Relaxed structures from a DFT study of these cases:
- interstitial W in W5Si3 (I4/mcm)
- Si vacancy in W5Si3 (I4/mcm)
- interstitial Si in W5Si3 (I4/mcm)
- W on Si's site in W5Si3 (I4/mcm)
- W vacancy in W5Si3 (I4/mcm)
- Si on W's site in W5Si3 (I4/mcm)

They can include metastable forms and reference structures, such as a clean host or a free molecule. Learned potentials proposed many of the starting structures, and made any amorphous part.

A periodic cell (Si73W119), relaxed in r2SCAN:
192
Lattice="9.6167 9.6167 0 9.6167 -9.6167 0 0 9.6167 -14.8322" pbc="T T T"
Si 9.618 0.003 -13.595
Si 4.816 4.808 -13.593
W 9.622 4.804 -13.597
Si 14.445 4.797 -13.6
W 4.812 9.615 -13.595
W 14.428 9.619 -13.596
Si 9.56 9.66 -13.619
W 9.612 14.447 -13.592
W 10.256 11.777 -12.485
W 7.47 0.728 -12.356
Si 12.819 1.618 -12.358
W 10.345 2.151 -12.36
Si 8.004 3.195 -12.36
W 12.283 4.082 -12.362
W 6.964 5.531 -12.363
W 16.579 5.558 -12.353
Si 1.618 6.428 -12.359
Si 11.237 6.422 -12.371
W 4.078 6.957 -12.35
W 13.697 6.959 -12.364
W 8.905 7.465 -12.353
W 18.513 7.475 -12.357
Si 6.418 7.982 -12.37
Si 16.036 8.01 -12.359
W 2.153 8.899 -12.356
W 11.747 8.897 -12.378
Si 12.781 11.243 -12.387
W 5.561 12.263 -12.385
W 12.278 13.708 -12.36
W 5.534 2.652 -12.349
W 7.456 10.299 -12.317
Si 7.983 12.821 -12.27
Si 9.619 0.004 -11.121
Si 4.809 4.805 -11.123
W 9.622 4.806 -11.125
Si 14.428 4.802 -11.129
W 4.803 9.611 -11.12
Si 9.625 9.624 -11.135
W 14.416 9.625 -11.128
W 9.625 14.439 -11.119
W 10.338 -2.148 -9.887
W 7.463 -0.723 -9.888
W 11.768 0.725 -9.883
Si 6.421 1.616 -9.886
W 8.893 2.15 -9.886
W 4.074 2.656 -9.89
W 13.701 2.654 -9.886
Si 11.234 3.194 -9.887
W 6.96 4.082 -9.886
W 16.573 4.084 -9.891
W 2.659 5.53 -9.881
W 12.275 5.533 -9.892
Si 8.001 6.419 -9.898
Si 17.616 6.424 -9.882
W 5.531 6.957 -9.886
W 15.145 6.961 -9.891
W 10.338 7.461 -9.884
Si 3.19 7.999 -9.878
Si 12.806 8.004 -9.902
W 7.463 8.882 -9.877
W 11.762 10.342 -9.897
Si 6.426 11.231 -9.885
W 8.905 11.76 -9.868
Si 11.224 12.804 -9.927
Si 4.807 4.807 -8.652
W 9.616 4.806 -8.652
Si 14.422 4.808 -8.653
Si 9.616 9.61 -8.654
W 14.424 9.615 -8.654
W 9.623 14.422 -8.651
Si 9.615 -0.002 -8.649
W 4.806 9.619 -8.65
Si 11.233 -3.193 -7.411
W 8.89 -2.154 -7.417
Si 6.422 -1.615 -7.413
W 11.768 -0.721 -7.412
W 7.465 0.725 -7.42
Si 12.809 1.616 -7.409
W 10.341 2.15 -7.42
W 5.531 2.659 -7.416
W 15.148 2.659 -7.416
Si 8 3.193 -7.413
W 2.655 4.081 -7.42
W 12.272 4.081 -7.412
W 6.959 5.535 -7.419
W 16.576 5.535 -7.414
Si 11.233 6.423 -7.421
W 4.081 6.96 -7.41
W 13.698 6.96 -7.423
W 8.89 7.462 -7.415
Si 6.422 8.002 -7.419
W 11.768 8.895 -7.42
W 7.465 10.342 -7.413
Si 12.809 11.233 -7.424
W 10.341 11.767 -7.412
Si 8 12.81 -7.419
W 9.616 -4.81 -6.18
W 4.806 0.002 -6.182
Si 9.616 -0.006 -6.179
W 14.424 -0.001 -6.178
Si 4.805 4.808 -6.179
W 9.623 4.806 -6.182
Si 14.424 4.807 -6.181
Si 9.615 9.615 -6.183
W 7.463 -0.734 -4.955
W 8.905 2.143 -4.964
W 12.275 5.53 -4.951
Si 8 6.424 -4.95
Si 12.806 7.999 -4.954
Si 8.001 -3.198 -4.934
W 10.338 -2.156 -4.948
Si 12.806 -1.613 -4.93
W 11.762 0.725 -4.936
Si 6.426 1.615 -4.947
Si 16.038 1.616 -4.947
W 4.084 2.654 -4.946
W 13.691 2.656 -4.942
Si 1.618 3.194 -4.945
Si 11.224 3.187 -4.906
W 6.957 4.084 -4.941
W 16.577 4.082 -4.947
W 2.658 5.533 -4.94
W 5.528 6.961 -4.941
W 15.147 6.957 -4.946
W 10.338 7.469 -4.945
W 7.463 8.894 -4.944
W 11.768 10.342 -4.949
W 8.893 11.767 -4.946
W 9.622 -4.811 -3.707
W 4.803 -0.006 -3.712
Si 9.625 0.007 -3.698
W 14.416 0.008 -3.704
Si 4.811 4.802 -3.703
W 9.625 4.822 -3.713
Si 14.426 4.805 -3.709
Si 9.619 9.62 -3.711
Si 7.983 3.205 -2.562
W 6.964 -4.086 -2.469
Si 11.237 -3.194 -2.461
W 13.697 -2.658 -2.468
W 8.905 -2.151 -2.479
Si 6.418 -1.635 -2.463
W 11.747 -0.72 -2.454
W 7.456 0.682 -2.515
W 17.087 0.728 -2.477
Si 3.202 1.618 -2.474
W 0.728 2.151 -2.472
W 15.151 2.652 -2.483
Si 17.62 3.195 -2.472
W 2.666 4.082 -2.47
W 12.278 4.091 -2.472
W 6.962 5.558 -2.479
Si 11.234 6.428 -2.474
W 13.695 6.957 -2.482
W 8.896 7.475 -2.475
Si 6.42 8.01 -2.473
W 11.769 8.899 -2.476
Si 12.781 1.626 -2.446
W 5.561 2.646 -2.447
W 10.256 2.16 -2.348
W 9.622 -4.813 -1.235
W 4.812 -0.002 -1.237
Si 9.56 0.043 -1.213
W 14.428 0.002 -1.236
Si 4.829 4.797 -1.232
W 9.612 4.83 -1.24
Si 14.432 4.808 -1.239
Si 9.618 9.62 -1.237
W 8.904 -7.464 0
Si 11.248 -6.423 0
W 6.97 -5.534 0
W 12.281 -4.084 0
Si 8.014 -3.186 0
W 5.525 -2.674 0
W 15.145 -2.665 0
W 10.354 -2.134 0
Si 3.197 -1.608 0
Si 12.806 -1.61 0
W 7.461 -0.718 0
W 17.084 -0.715 0
W 2.148 0.722 0
W 11.773 0.744 0
Si 6.506 1.601 0
Si 16.059 1.61 0
W 4.098 2.637 0
Si 9.005 2.559 0
W 13.763 2.653 0
Si 11.319 3.213 0
W 6.982 4.06 0
W 12.286 5.545 0
Si 7.991 6.431 0
W 10.341 7.473 0

A periodic cell (Si73W119), relaxed in r2SCAN:
192
Lattice="9.6167 9.6167 0 9.6167 -9.6167 0 0 9.6167 -14.8322" pbc="T T T"
W 8.891 2.155 -14.826
Si 11.229 3.192 -14.828
W 6.963 4.083 -14.826
W 12.265 5.531 -14.823
Si 8.001 6.421 -14.828
W 5.534 6.955 -14.818
W 15.143 6.954 -14.825
W 10.34 7.457 -14.823
Si 12.807 7.999 -14.826
W 7.465 8.891 -14.83
W 17.083 8.883 -14.826
W 2.146 10.342 -14.818
W 11.762 10.335 -14.825
W 8.894 11.727 -14.825
W 4.083 12.274 -14.83
W 13.691 12.274 -14.826
W 6.919 13.703 -14.825
W 12.31 15.121 -14.822
W 10.313 17.119 -14.822
W 9.588 14.396 -13.75
Si 9.611 0.006 -13.588
Si 4.814 4.803 -13.588
W 9.614 4.805 -13.587
Si 14.412 4.81 -13.587
W 4.797 9.605 -13.596
Si 9.619 9.604 -13.587
W 14.425 9.617 -13.598
W 7.466 0.727 -12.355
Si 12.805 1.612 -12.361
W 5.535 2.658 -12.355
W 12.269 4.081 -12.351
W 16.575 5.535 -12.358
W 4.077 6.96 -12.351
W 13.693 6.957 -12.35
W 8.889 7.461 -12.351
W 18.504 7.459 -12.359
Si 6.42 7.996 -12.361
Si 16.037 8.001 -12.371
W 2.152 8.885 -12.351
W 11.765 8.884 -12.35
W 7.459 10.335 -12.354
Si 12.81 11.229 -12.371
W 10.343 11.767 -12.358
W 5.527 12.267 -12.354
Si 7.997 12.806 -12.403
W 12.268 13.696 -12.359
Si 11.214 16.023 -12.427
W 10.339 2.152 -12.35
Si 8.002 3.194 -12.348
W 6.96 5.531 -12.35
Si 11.226 6.417 -12.349
W 9.612 14.42 -11.193
Si 9.616 -0.001 -11.123
Si 4.807 4.808 -11.123
W 9.615 4.806 -11.102
Si 14.423 4.806 -11.124
W 4.806 9.614 -11.124
Si 9.615 9.614 -11.124
W 14.424 9.616 -11.125
W 10.344 -2.155 -9.901
W 7.467 -0.728 -9.891
W 11.765 0.725 -9.884
Si 6.423 1.614 -9.884
W 8.891 2.152 -9.874
W 4.08 2.659 -9.891
W 13.696 2.655 -9.886
Si 11.226 3.195 -9.87
W 6.96 4.083 -9.874
W 16.578 4.078 -9.902
W 2.654 5.535 -9.901
W 12.271 5.532 -9.879
Si 8.003 6.418 -9.87
Si 17.622 6.418 -9.909
W 5.534 6.957 -9.884
W 15.153 6.959 -9.892
W 10.34 7.463 -9.879
Si 3.193 8.001 -9.892
Si 12.81 8.001 -9.88
W 7.463 8.887 -9.886
W 11.768 10.345 -9.892
Si 6.42 11.229 -9.894
W 8.886 11.769 -9.902
Si 11.227 12.813 -9.909
Si 9.617 0 -8.651
Si 4.808 4.809 -8.651
Si 14.426 4.807 -8.656
W 4.807 9.615 -8.651
Si 9.615 9.618 -8.656
W 14.426 9.618 -8.653
W 9.618 14.426 -8.696
W 9.619 4.81 -8.608
W 8.895 -2.151 -7.428
Si 6.427 -1.614 -7.424
W 11.766 -0.725 -7.415
W 7.467 0.729 -7.413
Si 3.195 1.618 -7.424
Si 12.812 1.611 -7.405
W 10.347 2.153 -7.404
W 5.538 2.658 -7.413
W 15.152 2.656 -7.422
Si 8.008 3.199 -7.393
W 2.658 4.087 -7.428
W 12.273 4.073 -7.417
W 6.961 5.538 -7.404
W 16.581 5.534 -7.433
Si 1.613 6.421 -7.431
Si 11.231 6.423 -7.401
W 4.083 6.958 -7.415
W 13.703 6.959 -7.423
W 8.881 7.464 -7.417
Si 6.419 8.004 -7.405
W 11.767 8.894 -7.423
W 7.464 10.343 -7.422
W 10.342 11.772 -7.433
Si 8.006 12.814 -7.433
W 9.618 -4.807 -6.201
W 4.81 0.002 -6.182
Si 9.617 0.002 -6.177
W 14.426 0.001 -6.175
Si 4.811 4.809 -6.177
Si 14.439 4.803 -6.19
Si 9.611 9.631 -6.19
W 9.617 4.809 -6.109
Si 8.007 -3.194 -4.956
Si 1.614 3.199 -4.956
W 16.581 4.086 -4.951
W 12.289 5.52 -4.983
W 15.158 6.959 -4.961
W 10.329 7.48 -4.983
Si 12.809 8.001 -4.951
W 11.767 10.349 -4.961
W 8.895 11.773 -4.951
W 10.344 -2.149 -4.95
Si 12.812 -1.614 -4.939
W 7.468 -0.727 -4.948
W 11.77 0.73 -4.942
Si 6.424 1.616 -4.926
Si 16.042 1.617 -4.943
W 8.89 2.156 -4.945
W 4.081 2.66 -4.948
W 13.7 2.661 -4.942
Si 11.223 3.202 -4.879
W 6.965 4.082 -4.945
W 2.659 5.536 -4.95
Si 8.01 6.415 -4.879
W 5.539 6.962 -4.942
W 7.469 8.892 -4.942
W 9.619 -4.806 -3.717
W 4.805 -0.003 -3.711
Si 9.614 0.001 -3.708
W 14.428 0.003 -3.706
Si 4.809 4.806 -3.708
Si 14.433 4.808 -3.713
Si 9.616 9.624 -3.713
W 9.59 4.782 -3.54
Si 11.326 6.518 -2.752
W 6.969 -4.084 -2.477
Si 11.234 -3.191 -2.474
W 13.704 -2.656 -2.473
W 8.897 -2.156 -2.479
Si 6.437 -1.608 -2.474
W 11.769 -0.721 -2.473
W 7.468 0.742 -2.476
W 17.087 0.721 -2.47
Si 3.201 1.629 -2.474
Si 12.804 1.63 -2.455
W 10.314 2.126 -2.452
W 0.724 2.16 -2.477
W 5.55 2.66 -2.476
W 15.146 2.662 -2.47
Si 17.617 3.192 -2.477
W 2.652 4.088 -2.479
W 6.934 5.505 -2.452
W 13.743 6.957 -2.477
Si 6.439 7.996 -2.455
W 11.766 8.935 -2.477
W 12.277 4.133 -2.445
W 8.941 7.469 -2.445
Si 8.046 3.237 -2.241
W 9.616 -4.809 -1.236
W 4.804 -0.005 -1.237
Si 9.615 -0.027 -1.234
W 14.424 -0.001 -1.237
Si 4.781 4.807 -1.234
Si 14.447 4.808 -1.234
Si 10.028 5.219 -1.227
Si 9.616 9.638 -1.234
Si 11.197 3.186 -0.117
Si 7.995 6.389 -0.117
Si 3.182 -1.627 -0.033
Si 6.413 1.604 -0.007
Si 16.04 1.615 0.001

A periodic cell (Si71W121), relaxed in r2SCAN:
192
Lattice="9.6167 9.6167 0 9.6167 -9.6167 0 0 9.6167 -14.8322" pbc="T T T"
W 8.889 2.162 -14.798
Si 11.237 3.202 -14.822
W 6.958 4.087 -14.824
W 12.276 5.54 -14.823
W 5.54 6.957 -14.823
W 15.147 6.958 -14.824
W 10.341 7.468 -14.826
Si 3.202 7.996 -14.822
W 7.468 8.892 -14.826
W 17.071 8.889 -14.798
W 2.162 10.344 -14.798
W 11.766 10.341 -14.826
Si 16.031 11.237 -14.822
W 8.892 11.766 -14.826
W 4.087 12.276 -14.824
W 13.694 12.276 -14.823
W 6.957 13.694 -14.823
W 12.276 15.147 -14.824
Si 7.996 16.031 -14.822
W 10.344 17.071 -14.798
Si 9.617 0 -13.577
Si 4.808 4.808 -13.592
W 9.618 4.815 -13.594
Si 14.425 4.808 -13.592
W 4.815 9.616 -13.594
Si 9.617 9.617 -13.594
W 14.418 9.618 -13.594
W 9.616 14.418 -13.594
Si 12.814 1.616 -12.362
W 5.533 2.657 -12.357
Si 8.001 3.197 -12.362
W 12.274 4.084 -12.357
W 6.96 5.536 -12.355
W 16.576 5.533 -12.357
Si 1.616 6.42 -12.362
Si 11.231 6.423 -12.36
W 4.084 6.96 -12.357
W 13.697 6.96 -12.355
W 8.889 7.466 -12.358
Si 6.423 8.002 -12.36
Si 16.036 8.001 -12.362
W 11.767 8.889 -12.358
W 7.466 10.344 -12.358
Si 12.811 11.231 -12.36
W 10.344 11.767 -12.358
W 5.536 12.274 -12.355
Si 8.002 12.811 -12.36
W 12.274 13.697 -12.355
W 7.46 0.728 -12.345
W 10.345 2.156 -12.345
W 18.505 7.46 -12.345
W 2.156 8.888 -12.345
Si 9.617 0 -11.119
Si 4.808 4.808 -11.124
W 9.614 4.808 -11.124
Si 14.425 4.808 -11.124
W 4.808 9.62 -11.124
Si 9.617 9.617 -11.129
W 14.425 9.614 -11.124
W 9.62 14.425 -11.124
W 10.344 -2.15 -9.891
W 7.466 -0.728 -9.891
W 11.767 0.728 -9.891
Si 6.423 1.614 -9.888
W 8.889 2.15 -9.891
W 4.084 2.657 -9.891
W 13.697 2.657 -9.894
Si 11.231 3.194 -9.888
W 6.96 4.08 -9.894
W 16.576 4.084 -9.891
W 2.657 5.536 -9.894
W 12.274 5.533 -9.891
Si 8.001 6.42 -9.886
Si 17.619 6.423 -9.888
W 5.533 6.96 -9.891
W 15.153 6.96 -9.894
W 10.345 7.46 -9.903
Si 3.194 8.002 -9.888
Si 12.814 8.001 -9.886
W 7.46 8.888 -9.903
W 11.773 10.345 -9.903
Si 6.42 11.233 -9.886
W 8.888 11.773 -9.903
Si 11.233 12.814 -9.886
Si 9.617 0 -8.654
Si 4.808 4.808 -8.657
W 9.618 4.801 -8.655
Si 14.425 4.808 -8.657
W 4.801 9.616 -8.655
Si 9.617 9.617 -8.671
W 14.432 9.618 -8.655
W 9.616 14.432 -8.655
W 8.889 7.455 -7.45
W 11.779 8.889 -7.45
W 7.455 10.344 -7.45
W 10.344 11.779 -7.45
Si 11.232 -3.191 -7.416
W 8.892 -2.149 -7.422
Si 6.426 -1.615 -7.416
W 11.766 -0.725 -7.422
W 7.468 0.725 -7.422
Si 3.202 1.62 -7.426
Si 12.807 1.615 -7.416
W 10.341 2.149 -7.422
W 5.54 2.66 -7.425
W 15.147 2.659 -7.424
Si 8.002 3.191 -7.416
Si 17.613 3.202 -7.426
W 2.659 4.087 -7.424
W 12.276 4.077 -7.425
W 6.958 5.53 -7.424
W 16.574 5.54 -7.425
Si 11.237 6.414 -7.426
W 4.077 6.957 -7.425
W 13.704 6.958 -7.424
Si 6.414 7.996 -7.426
W 9.621 -4.794 -6.184
W 4.822 -0.004 -6.184
Si 9.617 0 -6.184
W 14.411 0.004 -6.184
Si 4.808 4.808 -6.185
W 9.612 4.794 -6.184
Si 14.425 4.808 -6.185
Si 9.617 9.617 -6.221
W 4.091 2.668 -4.955
W 16.566 4.091 -4.955
W 12.284 5.525 -4.955
W 5.525 6.949 -4.955
W 10.308 7.412 -5.009
W 7.412 8.925 -5.009
W 11.822 10.308 -5.009
W 8.925 11.822 -5.009
Si 7.998 -3.191 -4.942
W 10.336 -2.147 -4.946
Si 12.808 -1.618 -4.942
W 7.47 -0.719 -4.946
W 11.763 0.719 -4.946
Si 6.425 1.618 -4.942
Si 16.047 1.629 -4.945
W 8.897 2.147 -4.946
W 13.706 2.657 -4.946
Si 1.629 3.187 -4.945
Si 11.235 3.191 -4.942
W 6.96 4.089 -4.946
W 2.657 5.528 -4.946
Si 7.987 6.43 -4.945
W 15.145 6.96 -4.946
Si 12.803 7.987 -4.945
W 9.617 -4.803 -3.708
W 4.814 0 -3.708
Si 9.617 0 -3.708
W 14.42 0 -3.708
Si 4.808 4.808 -3.708
W 9.617 4.803 -3.708
Si 14.425 4.808 -3.708
W 9.617 9.617 -3.708
W 6.96 -4.089 -2.47
Si 11.235 -3.191 -2.474
W 13.706 -2.657 -2.47
W 8.897 -2.147 -2.47
Si 6.425 -1.618 -2.474
W 11.763 -0.719 -2.47
W 7.47 0.719 -2.47
Si 3.187 1.629 -2.471
Si 12.808 1.618 -2.474
W 10.336 2.147 -2.47
W 5.528 2.657 -2.47
W 15.142 2.668 -2.461
Si 7.998 3.191 -2.474
Si 17.604 3.187 -2.471
W 2.668 4.091 -2.461
W 12.273 4.089 -2.47
W 6.949 5.525 -2.461
Si 11.246 6.43 -2.471
W 13.708 6.949 -2.461
Si 6.43 7.987 -2.471
W 17.029 0.692 -2.407
W 0.692 2.205 -2.407
W 8.925 7.412 -2.407
W 11.822 8.925 -2.407
W 9.612 -4.794 -1.232
W 4.822 0.004 -1.232
Si 9.617 0 -1.233
W 14.411 -0.004 -1.232
Si 4.808 4.808 -1.231
W 9.621 4.794 -1.232
Si 14.425 4.808 -1.231
Si 9.617 9.617 -1.195
Si 8.002 -3.191 0
Si 12.807 -1.615 0
Si 6.426 1.615 0
Si 11.232 3.191 0

A periodic cell (Si71W121), relaxed in r2SCAN:
192
Lattice="9.6167 9.6167 0 9.6167 -9.6167 0 0 9.6167 -14.8322" pbc="T T T"
W 8.888 2.149 -14.822
W 6.957 4.08 -14.822
W 12.268 5.527 -14.825
W 5.533 6.959 -14.822
W 15.143 6.969 -14.829
W 10.336 7.46 -14.825
Si 3.198 8.006 -14.816
W 7.466 8.89 -14.789
W 17.082 8.897 -14.827
W 2.15 10.341 -14.822
W 11.778 10.334 -14.829
W 4.082 12.274 -14.789
W 13.705 12.274 -14.827
W 12.283 15.15 -14.824
W 10.342 17.091 -14.824
Si 9.616 0 -13.591
Si 4.809 4.808 -13.591
W 9.614 4.806 -13.593
Si 14.425 4.817 -13.589
W 4.834 9.643 -13.605
Si 9.626 9.616 -13.589
W 14.426 9.618 -13.592
W 9.613 14.422 -13.608
W 7.466 0.725 -12.355
Si 12.811 1.617 -12.358
W 10.341 2.152 -12.357
W 5.533 2.658 -12.355
Si 8.002 3.194 -12.352
W 12.271 4.085 -12.351
W 6.961 5.533 -12.357
Si 1.611 6.419 -12.361
Si 11.231 6.423 -12.363
W 4.081 6.965 -12.358
W 8.894 7.463 -12.351
W 18.508 7.467 -12.356
Si 6.426 8.003 -12.358
Si 16.038 8.005 -12.357
W 2.156 8.889 -12.358
W 7.468 10.35 -12.354
Si 12.813 11.23 -12.357
W 5.541 12.276 -12.354
Si 8.002 12.81 -12.406
W 12.275 13.7 -12.356
W 16.579 5.545 -12.336
W 13.699 6.962 -12.349
W 11.77 8.891 -12.349
W 10.353 11.77 -12.336
Si 9.618 0.002 -11.123
Si 4.811 4.81 -11.123
W 9.618 4.81 -11.119
Si 14.426 4.81 -11.122
W 4.81 9.619 -11.131
Si 9.618 9.617 -11.122
W 14.427 9.619 -11.119
W 9.608 14.417 -11.131
W 10.346 -2.152 -9.891
W 7.468 -0.724 -9.887
W 11.773 0.726 -9.895
Si 6.423 1.615 -9.881
W 8.891 2.154 -9.885
W 4.085 2.66 -9.887
W 13.701 2.66 -9.889
Si 11.234 3.195 -9.885
W 6.963 4.083 -9.885
W 16.579 4.083 -9.891
W 2.656 5.537 -9.891
W 12.273 5.537 -9.885
Si 8.003 6.426 -9.885
Si 17.62 6.426 -9.891
W 5.534 6.964 -9.895
W 15.151 6.964 -9.882
W 10.346 7.465 -9.885
Si 3.196 8.004 -9.888
Si 12.813 8.004 -9.889
W 7.468 8.893 -9.889
W 11.773 10.342 -9.882
Si 6.423 11.232 -9.896
W 8.891 11.771 -9.891
Si 11.234 12.811 -9.891
Si 9.618 0.001 -8.655
Si 4.809 4.81 -8.655
Si 14.427 4.81 -8.653
W 4.81 9.619 -8.657
Si 9.618 9.619 -8.653
W 9.618 14.426 -8.657
W 9.608 4.8 -8.645
W 14.427 9.619 -8.645
W 8.894 -2.154 -7.425
Si 6.426 -1.614 -7.418
W 11.77 -0.726 -7.427
W 7.468 0.733 -7.423
Si 3.194 1.617 -7.418
Si 12.813 1.613 -7.419
W 10.353 2.154 -7.441
W 5.541 2.66 -7.423
W 15.15 2.658 -7.422
Si 8.002 3.193 -7.371
W 2.655 4.085 -7.425
W 12.275 4.083 -7.421
W 6.962 5.545 -7.441
W 16.577 5.533 -7.42
Si 1.615 6.423 -7.414
Si 11.228 6.419 -7.415
W 4.082 6.962 -7.427
W 13.698 6.965 -7.418
W 8.891 7.467 -7.421
Si 6.421 8.005 -7.419
W 11.773 8.889 -7.418
W 7.466 10.341 -7.422
W 10.341 11.769 -7.42
Si 8.002 12.81 -7.424
W 9.614 -4.811 -6.183
W 4.834 0.026 -6.171
Si 9.626 -0.001 -6.187
W 14.426 0.001 -6.184
Si 4.808 4.817 -6.187
W 9.613 4.805 -6.168
Si 14.425 4.808 -6.185
Si 9.616 9.617 -6.185
W 10.336 -2.157 -4.951
W 7.466 -0.726 -4.987
W 4.082 2.657 -4.987
W 16.574 4.08 -4.955
W 2.651 5.527 -4.951
W 12.283 5.534 -4.953
W 15.149 6.959 -4.954
W 10.342 7.474 -4.953
Si 12.814 8.006 -4.96
W 11.767 10.341 -4.954
W 8.888 11.765 -4.955
Si 7.999 -3.198 -4.944
Si 12.807 -1.618 -4.942
W 11.778 0.718 -4.947
Si 16.039 1.614 -4.944
W 8.936 2.134 -4.928
W 13.705 2.657 -4.95
Si 1.61 3.19 -4.944
Si 11.242 3.195 -4.944
W 6.943 4.127 -4.928
Si 8.003 6.433 -4.944
W 5.526 6.969 -4.947
W 7.465 8.897 -4.95
Si 6.457 1.649 -4.83
W 9.606 -4.819 -3.71
W 4.808 0 -3.709
Si 9.627 -0.025 -3.716
W 14.427 0.002 -3.71
Si 4.783 4.818 -3.716
W 9.635 4.826 -3.702
Si 14.427 4.808 -3.71
Si 9.616 9.619 -3.71
W 6.962 -4.112 -2.472
Si 11.221 -3.204 -2.472
W 13.691 -2.66 -2.472
W 8.876 -2.162 -2.472
Si 6.407 -1.662 -2.472
W 11.765 -0.734 -2.472
W 7.46 0.577 -2.472
W 17.084 0.719 -2.472
Si 3.147 1.599 -2.472
Si 12.824 1.609 -2.472
W 10.395 2.117 -2.472
W 0.697 2.154 -2.472
W 5.385 2.651 -2.472
W 15.144 2.659 -2.472
W 7.896 3.087 -2.472
Si 17.608 3.183 -2.472
W 2.646 4.068 -2.472
W 12.277 4.093 -2.472
W 6.925 5.587 -2.472
Si 11.244 6.436 -2.472
W 13.706 6.958 -2.472
W 8.901 7.469 -2.472
Si 6.417 8.015 -2.472
W 11.767 8.898 -2.472
W 9.606 -4.819 -1.234
W 4.808 0 -1.235
Si 9.627 -0.025 -1.228
W 14.427 0.002 -1.234
Si 4.783 4.818 -1.228
W 9.635 4.826 -1.242
Si 14.427 4.808 -1.234
Si 9.616 9.619 -1.234
Si 6.457 1.649 -0.114
Si 11.227 -6.426 0
Si 7.999 -3.198 0
Si 12.807 -1.618 -0.002
Si 16.039 1.614 0
W 8.936 2.134 -0.016
Si 11.242 3.195 0
W 6.943 4.127 -0.016
Si 8.003 6.433 0
